Relaxed structures from a DFT study of SiF4 adsorbed on amorphous InGaZnO4 with 6.9 OH per nm²

They can include metastable forms and reference structures, such as a clean host or a free molecule. Learned potentials proposed many of the starting structures, and made any amorphous part.

A slab (F4Ga12H14In12O55SiZn12), relaxed in r2SCAN+rVV10 with the first 49 atoms held:
110
Lattice="10.829 0 0 0.3179 10.7511 0 0 0 29" pbc="T T F"
H 6.159 1.301 5.038
H 9.985 6.903 5
O 6.706 1.677 5.732
H 1.831 8.44 5.737
O 10.09 6.826 5.95
H 6.772 5.285 6.134
O 8.868 9.608 6.05
O 2.513 8.651 6.381
H 3.297 10.146 6.561
Zn 3.717 7.121 6.902
Zn 6.086 3.032 7.03
O 6.423 4.947 6.963
O 2.601 5.678 7.016
In 7.698 0.346 7.124
Zn 0.766 6.134 7.088
Ga 9.493 8.29 7.071
O 3.888 10.652 7.162
O 5.386 7.717 7.442
O 4.489 2.702 8.114
O 0.259 7.92 8.051
O 1.716 3.176 8.243
Zn 1.709 9.127 8.236
Ga 4.83 9.322 8.173
O 7.258 2.042 8.269
In 2.622 1.39 8.402
H 9.552 5.044 8.396
O 10.501 5.272 8.447
O 8.415 7.617 8.45
O 6.345 10.305 8.376
In 3.377 4.463 8.578
In 6.727 6.307 8.645
O 9.246 10.389 8.787
O 0.994 0.127 8.881
O 3.435 8.629 9.243
In 5.629 1.426 9.6
O 8.09 4.944 9.619
O 4.987 5.459 9.582
Ga 10.218 0.599 9.681
O 9.913 2.411 9.734
Zn 8.079 2.971 9.749
In 10.23 7.105 9.838
In 7.68 9.351 9.783
In 0.573 3.853 9.89
O 3.678 0.929 10.12
O 2.184 5.177 10.183
Zn 4.381 7.154 10.381
O 6.287 7.765 10.385
O 6.467 2.804 10.964
Zn 2.419 8.977 10.968
O 0.576 8.494 10.908
O 6.645 0.123 10.953
O 1.531 2.346 11.193
O 10.415 5.543 11.222
Zn 5.709 4.597 11.257
O 8.788 8.298 11.34
Ga 8.68 4.999 11.43
O 10.014 0.338 11.523
Ga 2.913 1.232 11.866
O 3.265 7.344 11.878
Ga 10.212 9.317 12.056
O 8.903 3.315 12.171
O 7.162 5.713 12.182
Ga 7.171 7.565 12.179
In 2.302 5.445 12.263
O 2.97 10.122 12.399
In 10.722 2.182 12.497
In 6.525 1.28 12.594
O 4.253 4.641 12.59
O 4.427 1.699 12.884
O 5.963 8.733 12.993
Zn 4.101 8.582 13.103
O 0.989 4.117 13.513
O 1.596 1.373 13.627
Ga 4.764 3.328 13.719
O 10.649 9.604 13.807
Zn 1.662 10.256 13.861
O 6.589 2.988 13.996
Ga 8.385 3.411 13.98
O 1.535 6.615 13.959
O 8.133 7.812 13.995
O 7.355 0.108 14.105
O 9.649 2.111 14.408
O 9.158 4.985 14.467
H 2.279 6.832 14.543
Ga 7.006 9.213 14.456
Ga 0.211 5.421 14.72
Zn 9.16 0.33 14.809
O 3.751 8.107 15.018
In 1.632 2.74 15.104
O 3.679 3.451 15.241
Ga 8.498 6.537 15.276
H 4.601 8.328 15.519
H 3.032 8.637 15.459
Zn 10.798 8.612 15.551
O 10.287 6.831 15.76
O 1.752 9.616 15.751
H 4.114 3.157 16.049
O 6.039 8.85 15.971
O 0.891 4.349 16.195
O 9.481 9.869 16.31
F 0.714 1.176 16.38
O 7.2 6.141 16.432
F 2.967 1.101 16.498
H 6.66 6.926 16.595
H 5.958 9.552 16.624
Si 2.219 10.657 16.931
H 0.313 4.263 16.959
H 9.689 10.24 17.172
F 3.459 9.769 17.508
F 1.388 10.638 18.291

A slab (F4Ga12H14In12O55SiZn12), relaxed in r2SCAN+rVV10 with the first 49 atoms held:
110
Lattice="10.829 0 0 0.3179 10.7511 0 0 0 29" pbc="T T F"
H 6.159 1.301 5.038
H 9.985 6.903 5
O 6.706 1.677 5.732
H 1.831 8.44 5.737
O 10.09 6.826 5.95
H 6.772 5.285 6.134
O 8.868 9.608 6.05
O 2.513 8.651 6.381
H 3.297 10.146 6.561
Zn 3.717 7.121 6.902
Zn 6.086 3.032 7.03
O 6.423 4.947 6.963
O 2.601 5.678 7.016
In 7.698 0.346 7.124
Zn 0.766 6.134 7.088
Ga 9.493 8.29 7.071
O 3.888 10.652 7.162
O 5.386 7.717 7.442
O 4.489 2.702 8.114
O 0.259 7.92 8.051
O 1.716 3.176 8.243
Zn 1.709 9.127 8.236
Ga 4.83 9.322 8.173
O 7.258 2.042 8.269
In 2.622 1.39 8.402
H 9.552 5.044 8.396
O 10.501 5.272 8.447
O 8.415 7.617 8.45
O 6.345 10.305 8.376
In 3.377 4.463 8.578
In 6.727 6.307 8.645
O 9.246 10.389 8.787
O 0.994 0.127 8.881
O 3.435 8.629 9.243
In 5.629 1.426 9.6
O 8.09 4.944 9.619
O 4.987 5.459 9.582
Ga 10.218 0.599 9.681
O 9.913 2.411 9.734
Zn 8.079 2.971 9.749
In 10.23 7.105 9.838
In 7.68 9.351 9.783
In 0.573 3.853 9.89
O 3.678 0.929 10.12
O 2.184 5.177 10.183
Zn 4.381 7.154 10.381
O 6.287 7.765 10.385
O 6.467 2.804 10.964
Zn 2.419 8.977 10.968
O 0.564 8.518 10.869
O 6.566 0.084 10.953
O 10.424 5.533 11.208
O 1.517 2.366 11.288
Zn 5.7 4.602 11.262
Ga 8.698 4.973 11.429
O 8.78 8.322 11.385
O 10.011 0.365 11.537
Ga 2.896 1.222 11.812
O 3.249 7.356 11.877
Ga 10.252 9.348 12.048
O 8.951 3.289 12.178
O 7.19 5.698 12.195
Ga 7.157 7.553 12.172
In 2.234 5.483 12.258
O 2.894 10.203 12.339
In 6.396 1.239 12.587
In 10.756 2.156 12.639
O 4.221 4.69 12.581
O 4.33 1.738 12.9
O 5.884 8.533 13.094
Zn 4.022 8.613 13.161
O 0.972 4.11 13.57
Ga 4.734 3.367 13.697
O 1.139 6.718 13.693
O 10.68 9.646 13.825
O 1.446 1.36 13.928
O 6.533 2.956 13.933
Ga 8.299 3.367 13.928
O 7.5 10.737 14.008
O 8.167 7.792 14.095
Zn 1.776 10.231 14.06
H 1.72 7.335 14.189
O 9.457 2.032 14.486
O 9.111 4.885 14.484
Ga 6.889 9.111 14.556
Zn 8.936 0.252 14.726
Ga 10.982 5.454 14.721
O 2.805 8.69 14.688
Zn 10.095 8.407 15.141
In 1.769 2.901 15.231
O 3.833 3.417 15.318
Ga 8.303 6.341 15.289
H 3.261 8.771 15.535
H 10.17 2.162 15.937
H 4.036 4.172 15.882
O 10.074 6.709 15.867
O 5.822 8.793 15.985
O 1.301 4.797 16.114
O 8.973 9.694 16.117
O 6.79 5.97 16.152
H 6.302 6.8 16.283
F 1.215 10.304 16.547
O 0.119 2.248 16.566
H 6.09 9.3 16.758
F 2.273 1.438 16.853
H 0.897 4.844 16.987
H 9.294 9.999 16.977
Si 0.688 0.918 17.414
F 10.012 0.451 17.891
F 1.235 1.011 18.898

A slab (F4Ga12H14In12O55SiZn12), relaxed in r2SCAN+rVV10 with the first 49 atoms held:
110
Lattice="10.829 0 0 0.3179 10.7511 0 0 0 29" pbc="T T F"
H 6.159 1.301 5.038
H 9.985 6.903 5
O 6.706 1.677 5.732
H 1.831 8.44 5.737
O 10.09 6.826 5.95
H 6.772 5.285 6.134
O 8.868 9.608 6.05
O 2.513 8.651 6.381
H 3.297 10.146 6.561
Zn 3.717 7.121 6.902
Zn 6.086 3.032 7.03
O 6.423 4.947 6.963
O 2.601 5.678 7.016
In 7.698 0.346 7.124
Zn 0.766 6.134 7.088
Ga 9.493 8.29 7.071
O 3.888 10.652 7.162
O 5.386 7.717 7.442
O 4.489 2.702 8.114
O 0.259 7.92 8.051
O 1.716 3.176 8.243
Zn 1.709 9.127 8.236
Ga 4.83 9.322 8.173
O 7.258 2.042 8.269
In 2.622 1.39 8.402
H 9.552 5.044 8.396
O 10.501 5.272 8.447
O 8.415 7.617 8.45
O 6.345 10.305 8.376
In 3.377 4.463 8.578
In 6.727 6.307 8.645
O 9.246 10.389 8.787
O 0.994 0.127 8.881
O 3.435 8.629 9.243
In 5.629 1.426 9.6
O 8.09 4.944 9.619
O 4.987 5.459 9.582
Ga 10.218 0.599 9.681
O 9.913 2.411 9.734
Zn 8.079 2.971 9.749
In 10.23 7.105 9.838
In 7.68 9.351 9.783
In 0.573 3.853 9.89
O 3.678 0.929 10.12
O 2.184 5.177 10.183
Zn 4.381 7.154 10.381
O 6.287 7.765 10.385
O 6.467 2.804 10.964
Zn 2.419 8.977 10.968
O 6.617 0.108 10.94
O 0.594 8.441 10.944
O 1.51 2.397 11.16
Zn 5.734 4.594 11.244
O 10.412 5.534 11.216
Ga 8.687 4.992 11.43
O 8.813 8.318 11.366
O 9.976 0.273 11.506
Ga 2.881 1.218 11.867
O 3.247 7.31 11.891
Ga 10.298 9.281 12.136
O 8.929 3.302 12.167
O 7.188 5.722 12.207
Ga 7.18 7.582 12.153
In 2.381 5.434 12.282
In 10.681 2.051 12.41
O 2.936 10.136 12.375
O 4.262 4.516 12.507
In 6.489 1.244 12.585
O 4.41 1.629 12.931
O 5.934 8.699 12.975
Zn 4.067 8.568 13.11
O 1.616 1.478 13.475
Ga 4.734 3.267 13.731
O 1.164 4.526 13.785
O 10.85 9.639 13.881
O 7.448 0.051 13.995
O 6.574 2.93 13.993
Ga 8.372 3.29 13.958
O 8.141 7.845 13.987
Zn 1.933 10.366 14.191
F 1.698 7.317 14.292
O 9.716 2.066 14.36
Ga 6.95 9.233 14.431
O 9.055 4.843 14.577
Zn 9.209 0.292 14.782
O 3.869 6.391 14.826
O 3.383 8.942 14.942
In 1.654 2.683 15.109
Ga 10.905 5.27 15.085
Ga 8.32 6.439 15.133
O 3.643 3.534 15.238
H 4.766 6.429 15.195
H 3.552 4.514 15.294
Zn 10.586 8.503 15.475
H 4.157 9.266 15.466
Si 2.747 7.386 15.679
O 10.054 6.735 15.811
O 1.615 0.735 15.909
O 6.74 6.377 16.026
O 5.975 9.27 15.955
F 1.889 6.023 16.265
O 0.417 3.864 16.358
F 1.535 8.399 16.413
H 5.957 8.389 16.357
O 9.666 9.968 16.369
H 1.467 0.432 16.809
H 6.701 5.759 16.761
H 8.88 9.826 16.902
F 3.688 7.543 17.005
H 0.898 4.263 17.094

A slab (F4Ga12H14In12O55SiZn12), relaxed in r2SCAN+rVV10 with the first 49 atoms held:
110
Lattice="10.829 0 0 0.3179 10.7511 0 0 0 29" pbc="T T F"
H 6.159 1.301 5.038
H 9.985 6.903 5
O 6.706 1.677 5.732
H 1.831 8.44 5.737
O 10.09 6.826 5.95
H 6.772 5.285 6.134
O 8.868 9.608 6.05
O 2.513 8.651 6.381
H 3.297 10.146 6.561
Zn 3.717 7.121 6.902
Zn 6.086 3.032 7.03
O 6.423 4.947 6.963
O 2.601 5.678 7.016
In 7.698 0.346 7.124
Zn 0.766 6.134 7.088
Ga 9.493 8.29 7.071
O 3.888 10.652 7.162
O 5.386 7.717 7.442
O 4.489 2.702 8.114
O 0.259 7.92 8.051
O 1.716 3.176 8.243
Zn 1.709 9.127 8.236
Ga 4.83 9.322 8.173
O 7.258 2.042 8.269
In 2.622 1.39 8.402
H 9.552 5.044 8.396
O 10.501 5.272 8.447
O 8.415 7.617 8.45
O 6.345 10.305 8.376
In 3.377 4.463 8.578
In 6.727 6.307 8.645
O 9.246 10.389 8.787
O 0.994 0.127 8.881
O 3.435 8.629 9.243
In 5.629 1.426 9.6
O 8.09 4.944 9.619
O 4.987 5.459 9.582
Ga 10.218 0.599 9.681
O 9.913 2.411 9.734
Zn 8.079 2.971 9.749
In 10.23 7.105 9.838
In 7.68 9.351 9.783
In 0.573 3.853 9.89
O 3.678 0.929 10.12
O 2.184 5.177 10.183
Zn 4.381 7.154 10.381
O 6.287 7.765 10.385
O 6.467 2.804 10.964
Zn 2.419 8.977 10.968
O 6.617 0.108 10.94
O 0.594 8.441 10.944
O 1.51 2.397 11.159
Zn 5.733 4.594 11.244
O 10.412 5.534 11.216
Ga 8.686 4.992 11.43
O 8.813 8.318 11.366
O 9.975 0.273 11.506
Ga 2.881 1.217 11.866
O 3.247 7.31 11.891
Ga 10.297 9.281 12.135
O 8.928 3.302 12.166
O 7.187 5.723 12.207
Ga 7.179 7.582 12.153
In 2.38 5.434 12.282
In 10.68 2.051 12.408
O 2.936 10.136 12.375
O 4.261 4.516 12.507
In 6.489 1.244 12.584
O 4.409 1.628 12.931
O 5.934 8.7 12.975
Zn 4.067 8.569 13.11
O 1.614 1.477 13.474
Ga 4.731 3.266 13.732
O 1.161 4.525 13.783
O 10.848 9.639 13.88
O 7.449 0.053 13.994
O 6.572 2.931 13.993
Ga 8.37 3.29 13.957
O 8.141 7.847 13.986
Zn 1.93 10.366 14.189
F 1.692 7.318 14.292
O 9.716 2.069 14.36
Ga 6.95 9.236 14.431
O 9.051 4.845 14.573
Zn 9.209 0.294 14.781
O 3.865 6.394 14.819
O 3.378 8.944 14.941
In 1.646 2.682 15.108
Ga 10.901 5.271 15.081
Ga 8.317 6.441 15.132
O 3.638 3.529 15.238
H 4.764 6.436 15.181
H 3.547 4.508 15.298
Zn 10.585 8.503 15.474
H 4.148 9.272 15.467
Si 2.744 7.386 15.677
O 10.051 6.735 15.81
O 1.604 0.735 15.909
O 6.736 6.381 16.022
O 5.977 9.275 15.956
F 1.891 6.022 16.264
O 0.414 3.867 16.356
F 1.533 8.397 16.415
H 5.958 8.394 16.358
O 9.666 9.969 16.368
H 1.457 0.432 16.808
H 6.694 5.763 16.757
H 8.879 9.829 16.9
F 3.689 7.542 17
H 0.896 4.269 17.09

A slab (Ga12H14In12O55Zn12), relaxed in r2SCAN+rVV10 with the first 49 atoms held:
105
Lattice="10.829 0 0 0.3179 10.7511 0 0 0 29" pbc="T T F"
H 6.159 1.301 5.038
H 9.985 6.903 5
O 6.706 1.677 5.732
H 1.831 8.44 5.737
O 10.09 6.826 5.95
H 6.772 5.285 6.134
O 8.868 9.608 6.05
O 2.513 8.651 6.381
H 3.297 10.146 6.561
Zn 3.717 7.121 6.902
Zn 6.086 3.032 7.03
O 6.423 4.947 6.963
O 2.601 5.678 7.016
In 7.698 0.346 7.124
Zn 0.766 6.134 7.088
Ga 9.493 8.29 7.071
O 3.888 10.652 7.162
O 5.386 7.717 7.442
O 4.489 2.702 8.114
O 0.259 7.92 8.051
O 1.716 3.176 8.243
Zn 1.709 9.127 8.236
Ga 4.83 9.322 8.173
O 7.258 2.042 8.269
In 2.622 1.39 8.402
H 9.552 5.044 8.396
O 10.501 5.272 8.447
O 8.415 7.617 8.45
O 6.345 10.305 8.376
In 3.377 4.463 8.578
In 6.727 6.307 8.645
O 9.246 10.389 8.787
O 0.994 0.127 8.881
O 3.435 8.629 9.243
In 5.629 1.426 9.6
O 8.09 4.944 9.619
O 4.987 5.459 9.582
Ga 10.218 0.599 9.681
O 9.913 2.411 9.734
Zn 8.079 2.971 9.749
In 10.23 7.105 9.838
In 7.68 9.351 9.783
In 0.573 3.853 9.89
O 3.678 0.929 10.12
O 2.184 5.177 10.183
Zn 4.381 7.154 10.381
O 6.287 7.765 10.385
O 6.467 2.804 10.964
Zn 2.419 8.977 10.968
O 6.625 0.12 10.949
O 0.573 8.494 10.904
O 10.412 5.54 11.214
O 1.513 2.309 11.276
Zn 5.707 4.604 11.256
O 8.785 8.293 11.334
Ga 8.678 4.995 11.432
O 9.971 0.324 11.511
Ga 2.914 1.184 11.84
O 3.257 7.369 11.855
Ga 10.216 9.302 12.071
O 8.907 3.306 12.175
In 2.284 5.515 12.248
O 7.156 5.709 12.175
Ga 7.15 7.572 12.175
O 2.897 10.149 12.426
In 10.673 2.097 12.526
In 6.484 1.265 12.594
O 4.237 4.667 12.595
O 4.373 1.714 12.911
O 5.913 8.746 12.96
Zn 4.057 8.509 13.216
O 0.93 4.199 13.442
Ga 4.777 3.347 13.698
O 1.471 1.342 13.837
O 10.61 9.627 13.814
O 1.474 6.661 13.916
O 6.578 2.991 13.976
Ga 8.37 3.407 13.973
O 8.082 7.81 13.965
Zn 1.722 10.184 14.025
O 7.288 0.102 14.098
O 9.601 2.098 14.449
Ga 6.931 9.201 14.442
O 9.124 4.993 14.456
H 2.203 7.029 14.48
Zn 9.107 0.279 14.747
Ga 10.982 5.523 14.67
In 1.679 2.952 14.936
O 3.542 7.935 14.952
O 3.732 3.403 15.285
Ga 8.419 6.539 15.252
H 4.314 8.034 15.53
Zn 10.778 8.618 15.61
H 3.874 4.198 15.813
O 10.193 6.843 15.774
H 2.405 8.878 15.788
O 1.648 9.51 15.829
O 6.064 8.863 16.007
O 0.933 4.442 16.158
O 9.376 9.861 16.298
O 7.077 6.147 16.366
H 6.562 6.959 16.486
H 6.293 9.492 16.695
H 0.33 4.318 16.897
H 9.539 10.236 17.166
